Relaxed structures: amorphous Si42Ti35Ta23 oxide

A learned potential made each cell by melting and quenching, and DFT then relaxed it at 0 K.

A cell of the glass, with its volume free (O68Si13Ta8Ti11), relaxed in r2SCAN+rVV10:
100
Lattice="11.1931 0 0 0 11.1931 0 0 0 11.1931" pbc="T T T"
Ti 9.661 0.319 0.025
O 5.206 4.162 0.229
Si 3.819 4.979 0.161
O 4.431 6.478 0.192
O 7.595 5.69 0.253
O 8.575 9.846 0.457
O 9.512 2.08 0.6
O 10.103 5.047 0.602
Ta 11.047 3.186 0.697
O 3.776 9.447 0.894
Ti 5.993 2.726 1.146
O 0.827 1.639 1.24
O 2.68 4.541 1.21
O 10.689 10.585 1.425
Ti 10.047 8.575 1.48
O 7.37 3.693 1.729
Ta 8.301 5.51 2.025
O 8.98 7.326 2.1
Si 0.647 0.317 2.16
O 2.084 10.863 2.227
O 0.377 3.941 2.33
O 4.593 2.793 2.39
Si 3.473 10.052 2.371
Si 1.839 4.59 2.6
O 6.918 1.493 2.66
O 0.077 8.286 2.802
O 4.682 11.031 2.82
O 1.636 6.153 2.911
O 6.835 6.212 2.888
O 8.959 4.261 3.391
O 11.174 0.647 3.6
O 3.223 9.028 3.592
Ti 7.659 2.961 3.674
O 2.454 3.648 3.743
Ti 6.113 0.262 3.856
O 4.34 5.482 3.933
O 7.093 9.981 3.902
Ta 4.332 3.493 4.099
O 6.303 3.941 4.225
Ta 0.599 7.025 4.23
Ti 5.814 6.352 4.421
O 10.017 6.485 4.591
O 5.328 8.04 4.825
Si 0.136 0.044 5.096
O 4.717 1.898 5.052
O 7.417 1.736 5.197
Ti 2.682 9.438 5.3
O 1.731 10.979 5.327
O 1.201 5.606 5.447
O 7.751 7.441 5.422
O 1.378 8.222 5.432
O 10.517 9.876 5.408
Ta 6.676 9.171 5.693
O 5.693 10.903 5.743
Si 9.043 6.597 5.896
O 1.182 3.032 6.108
O 6.084 5.638 6.146
O 10.679 1.09 6.161
O 3.473 4.298 6.241
Ti 6.072 1.59 6.434
Si 1.853 4.484 6.37
O 8.224 9.945 6.513
O 8.75 5.181 6.64
O 3.477 9.253 6.902
O 9.921 7.531 6.951
Si 0.26 2.165 7.091
O 5.613 3.192 7.242
Ta 9.891 9.372 7.192
Ta 4.997 4.997 7.416
O 5.917 8.607 7.443
O 3.947 6.664 7.469
O 10.361 3.106 7.836
Si 4.362 8.197 7.759
O 1.478 4.787 7.935
O 6.6 0.983 8.111
O 0.296 10.035 8.066
O 1.182 1.357 8.158
Ti 9.055 4.273 8.214
O 8.839 9.328 8.86
O 5.984 5.483 8.989
Si 1.017 11.172 9.004
O 7.937 3.098 9.068
O 9.641 5.606 9.302
O 4.019 8.425 9.343
Si 7.193 1.689 9.44
Si 1.578 4.745 9.52
O 2.423 10.77 9.696
O 3.156 4.664 9.876
O 8.239 0.499 9.966
O 11.035 0.296 10.113
Ta 7.468 9.637 10.1
O 5.698 10.425 10.133
O 0.877 6.035 10.198
O 0.759 3.504 10.262
Ti 3.95 9.886 10.34
O 6.808 7.945 10.362
Si 10.488 6.138 10.594
Ti 6.119 6.244 10.624
O 6.248 1.86 10.747
O 10.363 7.669 11.109

A cell of the glass, with its volume free (O67Si14Ta6Ti12), relaxed in r2SCAN+rVV10:
99
Lattice="11.0416 0 0 0 11.0416 0 0 0 11.0416" pbc="T T T"
O 5.746 9.511 0.114
O 9.957 0.933 0.303
O 3.733 0.815 0.901
O 5.243 5.474 0.872
O 0.222 9.829 0.935
Ti 8.07 1.26 0.985
Ti 10.518 2.976 0.957
O 7.959 7.64 0.994
Ti 1.509 8.572 1.125
O 3.073 9.44 1.236
O 1.201 2.571 1.464
O 7.816 10.401 1.512
O 6.516 1.978 1.602
O 3.781 3.345 1.617
O 1.843 5.188 1.574
O 10.905 7.097 1.691
Ta 5.69 3.692 1.788
O 10.249 4.529 1.808
Si 2.267 3.657 2.007
O 7.4 4.522 1.973
Si 3.487 10.758 2.08
O 9.127 2.312 2.21
Ti 9.205 7.353 2.351
Si 1.096 6.312 2.465
O 2.053 7.597 2.624
O 4.844 10.535 2.917
Ti 8.822 4.31 3.04
Si 8.02 10.023 3.134
O 9.239 8.954 3.19
O 2.37 11.021 3.243
O 8.844 6.115 3.549
O 2.06 3.73 3.62
O 5.373 3.684 3.67
O 8.195 0.387 3.846
O 6.795 9.295 3.918
O 0.641 5.875 3.979
O 10.847 0.692 4.052
O 10.452 3.452 4.182
Si 5.324 9.856 4.294
Ti 9.249 1.782 4.381
O 7.995 3.226 4.391
Si 0.742 4.29 4.402
O 4.934 5.945 4.784
O 4.476 8.574 4.806
Ta 1.306 0.177 4.859
Si 5.155 4.367 5.111
O 1.245 9.187 5.279
O 2.157 1.817 5.357
O 5.175 10.955 5.5
Si 4.52 7.213 5.666
O 3.899 3.715 5.925
O 1.254 4.301 5.933
O 8.956 1.762 6.13
O 6.368 4.251 6.148
O 2.951 6.903 6.071
Si 2.414 3.187 6.19
Ta 1.261 7.677 6.307
Ti 7.919 3.306 6.395
O 9.141 4.663 6.399
O 10.618 6.874 6.64
O 0.561 0.202 6.678
O 5.482 7.39 6.972
Ta 4.832 0.491 7.288
Si 9.411 5.969 7.312
O 6.176 1.818 7.413
O 8.073 6.897 7.403
O 2.997 0.5 7.486
O 2.151 2.912 7.775
O 1.696 8.271 8.029
Si 6.615 6.959 8.083
O 5.369 9.94 8.095
Ta 1.06 0.991 8.301
O 10.726 2.247 8.434
O 7.993 3.201 8.388
O 1.736 5.753 8.667
O 9.783 5.398 8.78
O 6.096 5.629 8.824
Si 2.154 7.209 9.228
Ti 6.595 2.219 9.289
Ti 9.657 3.598 9.255
Ti 1.833 4.003 9.319
O 6.648 8.088 9.317
O 4.777 1.3 9.387
O 0.331 10.712 9.44
O 3.795 7.367 9.484
Ta 4.788 9.032 9.667
O 2.177 1.614 9.903
O 3.388 10.271 9.867
O 3.379 4.309 10.081
O 7.402 0.989 10.25
Ti 5.062 5.03 10.234
Si 3.519 0.827 10.335
O 0.337 3.826 10.342
O 9.152 9.621 10.349
O 5.931 3.445 10.559
O 1.49 7.642 10.609
O 8.926 3.182 10.82
Si 10.447 10.549 10.776
Ti 7.587 8.997 10.988

A cell of the glass, with its volume free (O68Si13Ta8Ti11), relaxed in r2SCAN+rVV10:
100
Lattice="11.0943 0 0 0 11.0943 0 0 0 11.0943" pbc="T T T"
Ti 9.749 4.663 0.108
O 0.527 5.87 0.144
O 4.55 7.859 0.13
Ti 6.371 3.571 0.288
O 5.097 10.611 0.317
O 8.14 3.855 0.447
Si 1.996 1.973 0.55
O 2.027 3.586 0.571
O 1.929 8.243 0.615
Si 0.396 8.82 0.686
Ti 6.119 9.182 0.696
O 2.948 5.928 0.845
O 0.241 10.403 0.824
Si 7.991 0.671 0.969
O 7.605 10.178 1.141
O 3.396 1.527 1.191
Ti 4.971 0.843 1.535
O 6.728 1.603 1.487
O 0.831 1.561 1.597
O 9.384 0.916 1.737
O 10.565 4.301 1.711
Ta 1.269 4.851 1.748
O 5.169 3.688 1.766
Ta 3.566 7.548 1.815
Si 10.897 0.367 1.987
O 10.739 8.194 1.967
O 5.448 8.561 2.278
O 1.634 6.629 2.78
O 4.686 6.345 2.887
O 3.036 8.987 3.034
O 4.65 0.028 3.079
Si 0.236 7.371 3.218
O 10.204 6.214 3.436
O 1.518 3.989 3.456
Ta 5.383 4.37 3.458
O 7.143 5.018 3.488
O 10.998 10.818 3.473
O 7.534 7.495 3.856
Ti 5.805 7.634 4.002
Si 3.89 10.021 3.99
O 5.759 2.727 4.379
Ta 8.656 5.864 4.445
O 3.802 4.502 4.466
O 0.439 8.326 4.47
Si 2.391 3.81 4.809
O 4.945 9.113 4.844
O 2.893 10.765 5.042
O 2.685 2.246 5.105
O 9.227 4.228 5.185
Ta 0.123 10.026 5.291
O 5.937 0.22 5.427
O 5.386 6.562 5.436
Si 6.14 1.789 5.651
O 9.27 7.117 5.712
O 0.659 0.695 5.819
Si 2.261 0.923 5.9
O 7.689 2.116 6.015
O 1.86 4.485 6.178
O 9.575 9.703 6.17
O 7.326 5.31 6.29
O 7.167 8.7 6.409
Si 8.725 8.351 6.571
O 1.28 9.373 6.665
Ti 5.88 9.991 6.716
Si 5.882 5.935 6.83
Ta 8.358 3.689 6.857
O 2.952 6.916 6.892
O 5.228 2.11 6.973
O 4.765 4.812 7.264
O 2.683 0.936 7.483
Ti 2.702 8.591 7.504
O 4.337 9.445 7.506
Ti 2.748 5.232 7.587
O 9.88 4.295 7.825
O 6.779 10.965 8.004
O 9.294 1.91 8.129
O 0.766 2.528 8.08
O 9.022 7.734 8.053
O 7.001 3.731 8.213
O 6.078 6.826 8.17
Ti 5.221 3.231 8.355
O 3.224 3.313 8.546
Si 2.207 2.04 8.599
Si 10.441 2.994 8.627
O 1.393 5.558 8.783
Ti 8.278 0.417 8.86
O 2.122 8.232 9.173
O 3.763 6.058 9.425
O 8.968 9.986 9.389
Ti 5.451 6.717 9.911
Ta 8.908 8.028 9.86
O 1.998 1.44 10.101
O 5.505 2.627 10.109
O 10.478 3.325 10.194
Ta 2.053 6.622 10.216
O 7.01 8.131 10.443
O 8.025 1.1 10.498
O 9.024 6.251 10.49
O 10.695 8.344 10.46
O 6.035 5.283 10.721

A cell of the glass, with its volume free (O70Si14Ta8Ti11), relaxed in r2SCAN+rVV10:
103
Lattice="11.1663 0 0 0 11.1663 0 0 0 11.1663" pbc="T T T"
O 8.436 6.679 0.072
O 8.026 4.266 0.406
Ta 4.7 1.962 0.489
O 9.833 2.081 0.529
Ti 7.613 8.262 0.866
O 1.247 5.479 1.151
Si 1.44 9.676 1.19
O 5.842 8.662 1.263
O 3.045 3.095 1.407
O 2.971 9.283 1.453
O 1.273 0.076 1.615
O 6.074 2.593 1.65
O 3.686 6.72 1.627
O 9.065 9.07 1.584
Ti 8.528 5.524 1.684
O 3.927 0.809 1.772
Si 10.182 2.761 1.935
O 10.069 4.397 1.964
Ta 3.11 4.999 1.99
O 0.484 8.802 2.132
Ta 2.206 1.53 2.339
O 0.577 2.549 2.324
O 10.076 6.724 2.411
O 7.552 7.029 2.408
Ta 4.392 8.459 2.427
Si 10.167 8.371 2.565
O 4.744 4.443 2.834
Si 6.137 3.612 2.888
O 7.319 4.735 2.936
O 9.259 2.292 3.203
Ti 0.257 5.444 3.166
O 2.073 4.896 3.472
O 5.197 7.143 3.642
O 4.959 9.903 3.56
Ti 6.774 6.586 4.09
O 0.778 6.921 4.092
O 9.888 8.896 4.058
O 2.454 1.344 4.17
O 6.409 2.826 4.278
O 3.008 8.521 4.3
O 10.636 4.425 4.513
Ti 9.661 2.949 4.842
O 7.367 8.147 4.826
Si 1.882 7.611 5.047
Ti 4.248 9.973 5.217
O 5.331 5.24 5.404
O 10.737 1.671 5.525
O 7.892 5.355 5.484
Ti 8.845 8.924 5.5
O 4.72 0.569 5.558
O 2.504 3.542 5.628
Ti 6.432 3.761 5.828
Ta 3.23 1.686 5.934
O 2.648 6.416 5.917
O 1.029 8.582 6.021
O 9.114 10.724 5.989
O 8.283 2.837 6.196
O 2.634 10.617 6.242
O 4.742 3.024 6.285
Ta 3.628 4.858 6.346
O 9.429 7.446 6.407
O 5.225 9.056 6.424
Si 10.193 0.571 6.609
Si 8.423 6.23 6.775
Si 1.431 9.807 6.998
O 0.207 10.84 7.245
O 7.027 6.886 7.285
O 2.289 1.648 7.566
O 7.564 9.456 7.75
O 9.564 1.509 7.813
Si 8.089 2.465 7.842
O 6.747 3.609 7.795
O 4.775 5.669 7.938
Si 5.93 9.297 7.87
O 8.996 5.429 8.058
O 3.226 4.025 8.162
O 7.18 1.16 8.263
O 1.719 9.072 8.422
Si 5.988 6.609 8.462
O 5.236 10.611 8.508
O 4.748 2.079 8.63
Ti 5.095 3.917 8.883
O 5.484 8.074 8.876
Si 5.768 0.872 8.977
Ta 2.209 2.609 9.241
O 10.343 8.51 9.153
Ti 8.835 9.563 9.165
O 8.692 3.119 9.301
O 0.458 1.969 9.506
O 6.637 5.608 9.569
Si 0.755 8.472 9.595
Ti 9.908 1.662 9.919
O 9.441 11.105 9.891
Ta 8.587 5.108 9.963
O 1.169 6.951 10.036
O 1.696 4.269 10.118
O 10.438 5.174 10.422
O 7.683 9.044 10.37
O 3.038 1.583 10.524
O 5.866 0.898 10.611
O 4.799 3.737 10.629
Si 0.84 5.503 10.715
O 0.984 9.484 10.833

A cell of the glass, with its volume free (O70Si14Ta8Ti11), relaxed in r2SCAN+rVV10:
103
Lattice="11.2501 0 0 0 11.2501 0 0 0 11.2501" pbc="T T T"
O 9.561 0.902 0.112
Ti 4.828 4.257 0.112
O 7.46 7.209 0.074
Ta 0.406 8.509 0.102
Si 10.802 5.298 0.178
Ti 2.577 5.858 0.213
O 9.907 9.334 0.213
Si 2.194 0.12 0.397
O 3.96 2.686 0.436
O 6.561 4.22 0.55
O 0.842 10.565 0.845
Ti 7.697 5.592 0.908
O 0.955 5.004 0.967
O 9.466 5.104 1.064
Ti 10.215 10.938 1.085
O 7.063 1.446 1.187
O 7.162 9.639 1.341
O 3.708 5.118 1.389
O 2.905 0.689 1.718
Si 3.414 2.225 1.894
O 0.724 8.2 1.88
O 2.171 3.048 2.457
O 6.93 5.939 2.538
O 9.158 10.935 2.565
O 4.77 2.233 2.833
Si 7.75 10.149 2.767
Ta 6.591 1.776 2.95
Ti 0.929 4.247 3.126
O 7.973 3.057 3.213
O 0.355 6.021 3.195
O 6.698 11.199 3.422
O 10.659 3.284 3.461
O 5.05 7.461 3.688
Si 5.956 6.113 3.82
Ta 0.756 7.735 3.823
O 8.021 8.929 3.771
O 2.56 8.388 3.953
O 4.857 4.919 4.123
Si 9.243 3.262 4.246
O 10.677 9.058 4.211
O 1.856 4.44 4.668
Si 3.907 7.915 4.75
Si 9.212 8.74 4.868
O 9.023 4.643 5.033
O 6.307 1.906 5.113
O 9.311 7.159 5.116
O 6.864 6.182 5.16
O 9.069 2.054 5.318
Ta 3.566 4.626 5.505
O 0.803 6.939 5.534
O 3.752 2.686 5.591
Si 8.386 5.966 5.65
O 3.407 6.669 5.673
O 4.544 8.96 5.773
Si 4.935 1.697 6.007
O 4.477 0.174 6.141
O 8.86 9.55 6.203
Ti 7.734 1.983 6.57
Si 4.931 10.047 6.895
O 4.789 4.702 6.999
Ti 1.627 7.208 7.093
O 1.175 8.998 7.138
O 2.383 5.079 7.291
O 8.411 6.082 7.274
O 5.656 2.065 7.448
O 6.451 10.001 7.394
O 7.845 3.504 7.456
O 10.467 4.014 7.595
O 8.289 0.686 7.651
Ti 8.358 10.121 7.861
O 1.282 0.161 8.206
O 0.455 6.47 8.215
O 3.961 9.815 8.22
Si 0.551 9.961 8.285
Ta 0.78 4.542 8.45
O 10.205 10.036 8.432
O 1.465 2.761 8.453
O 5.765 6.499 8.481
O 3.172 7.318 8.505
Ta 4.052 5.517 8.566
Ti 7.507 6.633 8.739
O 3.616 1.353 8.812
Ti 9 3.979 8.798
Si 2.003 1.365 8.998
Si 4.999 2.164 8.953
O 7.952 8.424 9.06
O 4.724 3.733 9.388
O 1.219 9.241 9.655
O 8.608 2.599 9.833
O 2.285 5.02 9.822
O 8.149 5.303 9.815
Ta 3.499 8.866 9.773
O 6.059 1.56 9.965
O 10.791 4.429 10.046
O 7.696 10.703 10.05
O 5.301 8.766 10.398
O 4.409 5.915 10.51
O 1.696 1.242 10.595
Ti 7.738 1.253 10.677
Ta 7.125 9.02 10.794
O 10.909 6.854 10.915
O 3.215 10.359 10.91
O 2.433 7.711 11.166

A cell of the glass, with its volume free (O67Si14Ta6Ti12), relaxed in r2SCAN+rVV10:
99
Lattice="10.9974 0 0 0 10.9974 0 0 0 10.9974" pbc="T T T"
O 9.877 10.011 0.192
O 1.112 1.467 0.383
O 3.035 3.612 0.403
Si 7.152 5.699 0.386
O 3.438 6.904 0.443
O 10.204 7.104 0.549
Ti 1.185 3.227 0.599
O 5.878 4.667 0.567
Ta 2.058 10.787 0.644
O 5.344 2.242 0.736
O 1.536 8.89 0.652
O 7.435 -0.001 0.823
Ti 5.619 0.408 0.792
O 6.585 7.182 0.778
O 3.783 0 1.199
O 8.335 5.314 1.392
Ti 10.261 8.642 1.38
O 10.567 3.766 1.538
O 1.232 5.781 1.637
Ti 10.142 5.574 1.679
Ta 2.151 7.372 1.771
Ti 6.914 8.167 2.242
Ti 5.152 3.645 2.304
O 8.668 8.595 2.287
O 5.795 9.665 2.297
O 8.837 2.076 2.53
O 1.383 10.788 2.469
O 1.356 2.706 2.694
O 4.532 5.244 2.839
O 0.504 8.198 2.804
O 3.57 7.644 3.004
O 6.397 0.927 3.11
O 6.703 3.495 3.138
O 4 2.58 3.181
Ti 10.437 2.609 3.269
Si 7.504 2.108 3.411
O 10.016 6.206 3.358
O 6.181 7.202 3.591
Si 4.659 6.623 3.695
Si 5.931 10.48 3.73
Si 2.528 2.617 3.831
Si 1.156 0.183 4.011
O 10.748 0.997 4.087
O 2.284 1.208 4.613
O 1.659 6.706 4.634
Ta 10.92 7.363 4.577
O 7.12 9.747 4.594
O 4.581 10.45 4.569
O 10.119 3.687 4.703
O 2.29 3.931 4.725
O 1.188 9.817 4.905
O 7.936 2.02 4.954
O 9.545 8.691 5.146
O 4.269 6.314 5.223
Ti 2.695 5.426 5.638
O 10.39 6.027 5.866
Si 10.099 4.444 6.143
O 6.118 0.762 6.243
Ta 8.145 9.342 6.174
Si 7.025 2.063 6.292
O 6.151 3.411 6.339
Si 1.729 9.501 6.421
Ti 4.749 10.459 6.442
O 3.304 9.206 6.523
O 0.745 8.244 6.787
O 3.64 4.374 6.899
O 8.683 4.627 6.974
O 1.645 5.727 7.131
O 9.023 10.708 7.099
O 0.094 3.682 7.167
O 8.191 7.81 7.261
O 6.19 9.479 7.329
O 1.361 10.763 7.365
O 8.059 2.092 7.535
O 3.887 0.539 7.619
O 6.389 5.907 7.61
Ta 5.255 4.411 7.664
Ta 8.308 6.1 8.103
Ti 0.84 6.902 8.086
Si 9.04 0.99 8.154
Si 2.418 0.59 8.293
O 1.978 2.149 8.352
O 10.472 1.591 8.508
Si 0.514 2.84 8.49
O 10.128 6.407 8.629
O 5.297 3.04 9.002
O 2.231 7.231 9.214
Ti 5.998 9.255 9.185
O 4.262 5.345 9.438
O 4.815 7.924 9.423
O 8.405 0.501 9.524
O 2.428 10.874 9.749
Si 3.677 6.845 9.842
O 0.552 3.689 9.882
O 7.704 5.659 9.861
O 7.637 9.073 9.969
O 5.446 10.701 10.112
Ti 4.618 3.706 10.53
Si 8.384 10.384 10.672
